Relaxed structures: GeS on HfNBr

In the stack, the two sheets are strained by up to about 3% to share a cell.

The stack (Br24Ge16Hf24N24S16), relaxed in r2SCAN+rVV10:
104
Lattice="7.1366 0 0 0 18.5615 0 0 0 26.5125" pbc="T T F"
Br 1.784 1.032 6.972
Br 5.352 1.032 6.972
Br 0 4.127 6.972
Br 3.568 4.127 6.972
Br 1.784 7.22 6.972
Br 5.352 7.22 6.972
Br 0 10.313 6.972
Br 3.568 10.313 6.972
Br 1.784 13.408 6.972
Br 5.352 13.408 6.972
Br 0 16.501 6.973
Br 3.568 16.501 6.973
Hf 0 0 8.956
Hf 3.568 0 8.956
Hf 1.783 3.095 8.953
Hf 5.352 3.095 8.953
Hf 3.568 6.189 8.955
Hf 7.136 6.189 8.955
Hf 1.784 9.283 8.955
Hf 5.352 9.283 8.955
Hf 0 12.379 8.953
Hf 3.568 12.379 8.953
Hf 1.784 15.471 8.957
Hf 5.352 15.471 8.957
N 3.567 2.062 9.395
N 7.136 2.062 9.395
N 1.783 5.157 9.396
N 5.352 5.157 9.396
N -0.001 8.251 9.398
N 3.568 8.251 9.398
N 1.784 11.345 9.395
N 5.353 11.345 9.395
N 0 14.44 9.398
N 3.568 14.44 9.398
N 1.784 17.531 9.399
N 5.352 17.531 9.399
N 0 0 11.126
N 3.568 0 11.126
N 1.783 3.095 11.12
N 5.351 3.095 11.12
N 3.567 6.19 11.124
N 7.135 6.19 11.124
N 1.783 9.283 11.124
N 5.351 9.283 11.124
N 0 12.38 11.12
N 3.569 12.38 11.12
N 1.785 15.471 11.128
N 5.353 15.471 11.128
Hf 3.567 2.063 11.562
Hf 7.136 2.063 11.562
Hf 1.783 5.156 11.564
Hf 5.351 5.156 11.564
Hf 3.567 8.25 11.566
Hf 7.136 8.25 11.566
Hf 1.784 11.348 11.56
Hf 5.352 11.348 11.56
Hf 0.001 14.439 11.571
Hf 3.569 14.439 11.571
Hf 1.784 17.531 11.571
Hf 5.352 17.531 11.571
Br 3.563 4.112 13.539
Br 7.131 4.112 13.539
Br 3.562 10.323 13.538
Br 7.13 10.323 13.538
Br 1.79 1.031 13.551
Br 5.358 1.031 13.551
Br 1.78 7.22 13.558
Br 5.348 7.22 13.558
Br 1.79 13.402 13.554
Br 5.358 13.402 13.554
Br 0.003 16.5 13.565
Br 3.571 16.5 13.565
Ge 0.306 0.518 16.918
Ge 3.874 0.518 16.918
Ge 0.316 5.169 16.943
Ge 3.884 5.169 16.943
Ge 0.314 9.781 16.943
Ge 3.882 9.781 16.943
Ge 0.305 14.442 16.916
Ge 3.873 14.442 16.916
S 2.092 2.141 17.195
S 5.66 2.141 17.195
S 2.1 6.784 17.219
S 5.668 6.784 17.219
S 2.096 11.41 17.189
S 5.664 11.41 17.189
S 2.089 16.059 17.195
S 5.657 16.059 17.195
S 0.313 4.45 19.234
S 3.881 4.45 19.234
S 0.314 9.097 19.245
S 3.882 9.097 19.245
S 0.312 13.733 19.214
S 3.88 13.733 19.214
S 0.31 18.376 19.217
S 3.879 18.376 19.217
Ge 2.095 2.835 19.501
Ge 5.664 2.835 19.501
Ge 2.097 7.482 19.517
Ge 5.665 7.482 19.517
Ge 2.096 12.118 19.492
Ge 5.664 12.119 19.492
Ge 2.094 16.762 19.497
Ge 5.662 16.762 19.498
